Relaxed structures: Pm-3m Ni3Ge(110) on Fm-3m TiN(100)

3 cells of Ni3Ge(110) on 6 of TiN(100), with [1-11] along [011]; the film is strained by +4.0% and −1.9% in the plane and −0.5% along its normal. The learned potential PET-MAD placed the film on the substrate, for up to three pairs of terminations. DFT then relaxed up to 6 Å on each side of the interface, with the rest of the substrate held and the rest of the film rigid, and the same atoms of each slab alone.

The interface (15 Ge, 36 N, 45 Ni and 36 Ti atoms), relaxed in r2SCAN+rVV10:
132
Lattice="5.9858 0 0 0 8.9787 0 0 0 38.4" pbc="T T F"
N 0.001 0 7.44
N 2.994 0 7.44
N 0.001 2.993 7.44
N 2.994 2.993 7.44
N 0.001 5.985 7.44
N 2.994 5.985 7.44
Ti 1.496 1.494 7.623
Ti 4.489 1.494 7.623
Ti 1.496 4.487 7.623
Ti 4.489 4.487 7.623
Ti 1.496 7.48 7.623
Ti 4.489 7.48 7.623
N 1.496 1.495 9.604
N 4.489 1.495 9.604
Ti 2.991 2.991 9.624
Ti 5.984 2.991 9.624
N 1.496 4.488 9.604
N 4.489 4.488 9.604
Ti 2.991 5.984 9.624
Ti 5.984 5.984 9.624
N 1.496 7.481 9.604
N 4.489 7.481 9.604
Ti 2.991 8.977 9.624
Ti 5.984 8.977 9.624
Ti 1.494 1.496 11.704
Ti 4.487 1.496 11.704
N -0.001 2.992 11.733
N 2.992 2.992 11.733
Ti 1.494 4.489 11.704
Ti 4.487 4.489 11.704
N -0.001 5.984 11.733
N 2.992 5.984 11.733
Ti 1.494 7.482 11.704
Ti 4.487 7.482 11.704
N -0.001 8.977 11.733
N 2.992 8.977 11.733
Ti 0.002 0.006 13.843
N 1.493 1.498 13.822
N 4.487 1.492 13.823
Ti 2.994 2.989 13.84
Ti 5.982 2.989 13.848
N 1.496 4.491 13.797
N 4.49 4.487 13.816
Ti 2.997 5.986 13.829
Ti 5.985 5.989 13.833
N 1.494 7.481 13.822
N 4.488 7.486 13.825
Ti 2.982 8.978 13.851
Ti 1.512 1.506 15.922
Ti 4.466 1.486 15.931
N 5.984 2.995 15.946
Ti 1.513 4.486 15.891
Ti 4.485 4.498 15.906
Ti 1.477 7.476 15.924
Ti 4.494 7.49 15.94
N 2.986 0 15.974
N 5.981 0.01 15.987
N 3 2.992 15.987
N 2.996 5.988 15.957
N 5.981 5.985 15.971
N 1.508 4.504 17.916
Ti 0.026 3.012 17.961
N 1.501 7.486 18.046
N 4.478 7.48 17.971
Ti 2.961 8.923 18.023
Ti 0.006 0.071 18.069
N 1.461 1.517 18.101
N 4.474 1.501 18.074
Ti 3.013 3.037 18.096
N 4.518 4.476 18.084
Ti 0.002 5.948 18.063
Ti 2.95 5.955 18.06
Ni 4.822 7.733 19.773
Ni 3.729 1.216 19.92
Ni 1.451 2.22 19.932
Ni 5.063 4.191 19.93
Ni 1.264 7.185 19.918
Ni 3.252 5.727 20.367
Ge 1.261 4.66 21.002
Ni 1.287 0.272 21.221
Ge 5.42 1.918 21.246
Ni 3.239 3.343 21.201
Ni 5.442 6.138 21.345
Ge 3.2 7.917 21.304
Ni 5.291 8.492 22.298
Ni 3.353 1.092 22.37
Ni 1.343 2.512 22.447
Ni 5.324 3.965 22.424
Ni 1.388 6.996 22.423
Ni 3.399 5.49 22.642
Ni 1.314 4.774 23.637
Ge 1.328 0.272 23.663
Ni 5.329 1.749 23.678
Ge 3.321 3.276 23.683
Ge 5.344 6.309 23.717
Ni 3.339 7.797 23.699
Ni 3.313 1.051 24.891
Ni 1.319 2.546 24.916
Ni 5.307 4.04 24.894
Ni 1.335 7.027 24.904
Ni 5.333 8.524 24.886
Ni 3.297 5.534 24.991
Ni 1.329 0.29 26.147
Ge 5.319 1.787 26.147
Ni 3.324 3.283 26.147
Ge 1.329 4.78 26.147
Ni 5.319 6.276 26.147
Ge 3.324 7.773 26.147
Ni 3.324 1.039 27.386
Ni 1.33 2.535 27.387
Ni 5.319 4.032 27.386
Ni 3.325 5.528 27.387
Ni 1.328 7.025 27.386
Ni 5.32 8.521 27.387
Ge 1.329 0.29 28.595
Ni 5.32 1.789 28.586
Ge 3.324 3.283 28.595
Ni 1.329 4.782 28.586
Ge 5.319 6.276 28.595
Ni 3.324 7.774 28.586
Ni 3.334 1.035 29.892
Ni 1.314 2.545 29.894
Ni 5.33 4.028 29.892
Ni 3.309 5.538 29.894
Ni 1.339 7.021 29.892
Ni 5.304 8.531 29.894
Ni 1.327 0.294 30.965
Ge 5.316 1.791 30.995
Ni 3.322 3.287 30.965
Ge 1.325 4.784 30.995
Ni 5.317 6.28 30.965
Ge 3.321 7.777 30.995

The strained slab of Pm-3m Ni3Ge(110) alone (15 Ge and 45 Ni atoms), relaxed in r2SCAN+rVV10:
60
Lattice="5.9858 0 0 0 8.9787 0 0 0 24" pbc="T T F"
Ni 3.311 1.079 6.572
Ni 1.332 2.545 6.571
Ni 5.308 4.073 6.571
Ni 3.327 5.537 6.572
Ni 1.317 7.067 6.571
Ni 5.32 8.531 6.57
Ge 5.315 1.811 7.555
Ge 1.325 4.804 7.556
Ge 3.32 7.795 7.556
Ni 1.322 0.317 7.685
Ni 3.32 3.307 7.686
Ni 5.316 6.299 7.685
Ni 3.321 1.055 8.926
Ni 1.324 2.564 8.926
Ni 5.318 4.048 8.925
Ni 3.319 5.557 8.927
Ni 1.328 7.043 8.926
Ni 5.312 8.548 8.925
Ge 1.325 0.311 10.126
Ni 5.317 1.807 10.098
Ge 3.321 3.304 10.127
Ni 1.326 4.801 10.098
Ge 5.316 6.298 10.126
Ni 3.321 7.794 10.101
Ni 3.326 1.061 11.36
Ni 1.32 2.557 11.361
Ni 5.321 4.053 11.359
Ni 3.315 5.549 11.361
Ni 1.33 7.046 11.36
Ni 5.311 8.543 11.36
Ni 1.326 0.311 12.582
Ge 5.316 1.807 12.582
Ni 3.321 3.304 12.582
Ge 1.326 4.8 12.582
Ni 5.316 6.297 12.582
Ge 3.321 7.793 12.582
Ni 3.32 1.06 13.82
Ni 1.327 2.555 13.822
Ni 5.316 4.052 13.82
Ni 3.322 5.548 13.822
Ni 1.325 7.045 13.82
Ni 5.317 8.541 13.822
Ge 1.326 0.311 15.03
Ni 5.316 1.809 15.02
Ge 3.321 3.304 15.03
Ni 1.326 4.802 15.02
Ge 5.316 6.297 15.03
Ni 3.321 7.795 15.02
Ni 3.331 1.055 16.326
Ni 1.31 2.565 16.329
Ni 5.327 4.048 16.326
Ni 3.306 5.558 16.329
Ni 1.336 7.041 16.326
Ni 5.301 8.551 16.329
Ni 1.324 0.315 17.4
Ge 5.313 1.811 17.43
Ni 3.319 3.308 17.4
Ge 1.322 4.804 17.43
Ni 5.314 6.3 17.4
Ge 3.318 7.797 17.43

The interface (15 Ge, 36 N, 45 Ni and 36 Ti atoms), relaxed in r2SCAN+rVV10:
132
Lattice="5.9858 0 0 0 8.9787 0 0 0 38.4" pbc="T T F"
N 0.001 0 7.308
N 2.994 0 7.308
N 0.001 2.993 7.308
N 2.994 2.993 7.308
N 0.001 5.985 7.308
N 2.994 5.985 7.308
Ti 1.496 1.494 7.49
Ti 4.489 1.494 7.49
Ti 1.496 4.487 7.49
Ti 4.489 4.487 7.49
Ti 1.496 7.48 7.49
Ti 4.489 7.48 7.49
N 1.496 1.495 9.471
N 4.489 1.495 9.471
Ti 2.991 2.991 9.491
Ti 5.984 2.991 9.491
N 1.496 4.488 9.471
N 4.489 4.488 9.471
Ti 2.991 5.984 9.491
Ti 5.984 5.984 9.491
N 1.496 7.481 9.471
N 4.489 7.481 9.471
Ti 2.991 8.977 9.491
Ti 5.984 8.977 9.491
Ti 1.494 1.496 11.571
Ti 4.487 1.496 11.571
N -0.001 2.992 11.601
N 2.992 2.992 11.601
Ti 1.494 4.489 11.571
Ti 4.487 4.489 11.571
N -0.001 5.984 11.601
N 2.992 5.984 11.601
Ti 1.494 7.482 11.571
Ti 4.487 7.482 11.571
N -0.001 8.977 11.601
N 2.992 8.977 11.601
Ti 2.993 0.001 13.703
Ti 5.977 0 13.714
N 1.494 1.496 13.678
N 4.485 1.499 13.693
Ti 2.994 2.994 13.71
Ti 5.981 2.992 13.71
N 1.495 4.489 13.678
N 4.491 4.486 13.693
Ti 2.999 5.984 13.714
Ti 5.982 5.984 13.704
N 1.495 7.481 13.686
N 4.487 7.482 13.675
N 2.987 0.002 15.846
N 5.974 0.001 15.809
Ti 1.494 1.507 15.799
Ti 4.466 1.496 15.816
N 2.993 2.992 15.845
N 5.982 2.992 15.845
Ti 1.495 4.478 15.799
Ti 4.509 4.488 15.815
N 0.002 5.983 15.846
N 3.001 5.983 15.808
Ti 1.495 7.482 15.793
Ti 4.487 7.481 15.781
N 1.454 1.457 17.829
N 1.535 4.528 17.829
Ti 2.999 5.996 17.837
N 4.488 7.482 17.849
Ti 5.976 8.967 17.837
Ti 0.009 2.971 17.936
Ti 2.979 3.014 17.936
Ti 0.025 5.993 17.949
N 1.495 7.481 17.922
Ti 2.964 8.97 17.949
N 4.452 1.514 17.966
N 4.523 4.471 17.967
Ni 3.744 1.457 19.912
Ni 5.239 4.525 19.917
Ni 1.496 7.482 19.857
Ge 1.492 2.997 20.3
Ge 3.421 6.059 20.437
Ge 5.559 8.905 20.438
Ni 1.59 0.777 21.33
Ni 1.403 5.212 21.333
Ni 5.528 2.271 21.36
Ni 3.446 3.712 21.357
Ni 5.498 6.7 21.358
Ni 3.479 8.265 21.357
Ge 3.52 1.528 22.575
Ge 5.456 4.457 22.574
Ge 1.496 7.483 22.568
Ni 5.507 0.006 22.71
Ni 1.495 2.993 22.681
Ni 3.471 5.98 22.71
Ni 1.517 0.754 23.846
Ni 1.475 5.232 23.847
Ni 5.483 2.245 23.861
Ni 3.494 3.74 23.86
Ni 5.488 6.729 23.855
Ni 3.489 8.235 23.855
Ge 5.49 -0.001 25.142
Ni 3.494 1.493 25.076
Ge 1.496 2.993 25.125
Ni 5.483 4.493 25.076
Ge 3.487 5.986 25.142
Ni 1.496 7.482 25.063
Ni 1.496 0.748 26.325
Ni 5.486 2.245 26.325
Ni 3.491 3.741 26.325
Ni 1.496 5.238 26.325
Ni 5.486 6.734 26.325
Ni 3.491 8.231 26.325
Ni 5.486 0 27.577
Ge 3.491 1.496 27.551
Ni 1.496 2.993 27.577
Ge 5.486 4.489 27.551
Ni 3.491 5.986 27.577
Ge 1.495 7.482 27.551
Ni 1.494 0.757 28.755
Ni 5.486 2.241 28.754
Ni 3.49 3.75 28.755
Ni 1.496 5.234 28.754
Ni 5.485 6.743 28.755
Ni 3.491 8.227 28.754
Ni 3.49 1.498 29.999
Ni 5.485 4.491 29.999
Ni 1.495 7.484 29.999
Ge 5.487 0.001 30.118
Ge 1.497 2.994 30.118
Ge 3.492 5.987 30.118
Ni 1.501 0.734 31.11
Ni 5.482 2.263 31.108
Ni 3.496 3.727 31.11
Ni 1.491 5.256 31.108
Ni 5.492 6.72 31.11
Ni 3.486 8.249 31.108

The strained slab of Pm-3m Ni3Ge(110) alone (15 Ge and 45 Ni atoms), relaxed in r2SCAN+rVV10:
60
Lattice="5.9858 0 0 0 8.9787 0 0 0 24" pbc="T T F"
Ge 5.484 0.002 6.57
Ni 3.489 1.498 6.574
Ge 1.493 2.994 6.57
Ni 5.484 4.491 6.574
Ge 3.489 5.987 6.57
Ni 1.494 7.484 6.574
Ni 1.484 0.756 7.662
Ni 5.494 2.24 7.662
Ni 3.479 3.749 7.662
Ni 1.503 5.232 7.662
Ni 5.474 6.742 7.662
Ni 3.498 8.225 7.662
Ni 5.485 0.001 8.975
Ge 3.49 1.497 8.955
Ni 1.494 2.994 8.975
Ge 5.485 4.49 8.955
Ni 3.49 5.987 8.975
Ge 1.494 7.483 8.955
Ni 1.495 0.747 10.169
Ni 5.485 2.247 10.17
Ni 3.49 3.74 10.169
Ni 1.494 5.24 10.17
Ni 5.485 6.733 10.169
Ni 3.489 8.233 10.17
Ge 5.485 0 11.435
Ni 3.49 1.497 11.406
Ge 1.494 2.993 11.435
Ni 5.485 4.49 11.406
Ge 3.49 5.986 11.435
Ni 1.494 7.483 11.406
Ni 1.494 0.749 12.643
Ni 5.485 2.245 12.643
Ni 3.49 3.741 12.643
Ni 1.494 5.238 12.643
Ni 5.485 6.734 12.643
Ni 3.49 8.231 12.643
Ni 5.485 0 13.896
Ge 3.489 1.496 13.869
Ni 1.495 2.993 13.896
Ge 5.485 4.489 13.869
Ni 3.49 5.986 13.896
Ge 1.494 7.482 13.869
Ni 1.493 0.757 15.073
Ni 5.485 2.242 15.072
Ni 3.489 3.75 15.073
Ni 1.494 5.234 15.072
Ni 5.484 6.743 15.073
Ni 3.49 8.227 15.072
Ni 3.489 1.498 16.318
Ni 5.484 4.491 16.318
Ni 1.494 7.484 16.318
Ge 5.486 0.002 16.436
Ge 1.496 2.994 16.436
Ge 3.491 5.987 16.436
Ni 1.5 0.734 17.429
Ni 5.481 2.263 17.426
Ni 3.495 3.727 17.429
Ni 1.49 5.256 17.426
Ni 5.49 6.72 17.429
Ni 3.485 8.249 17.426
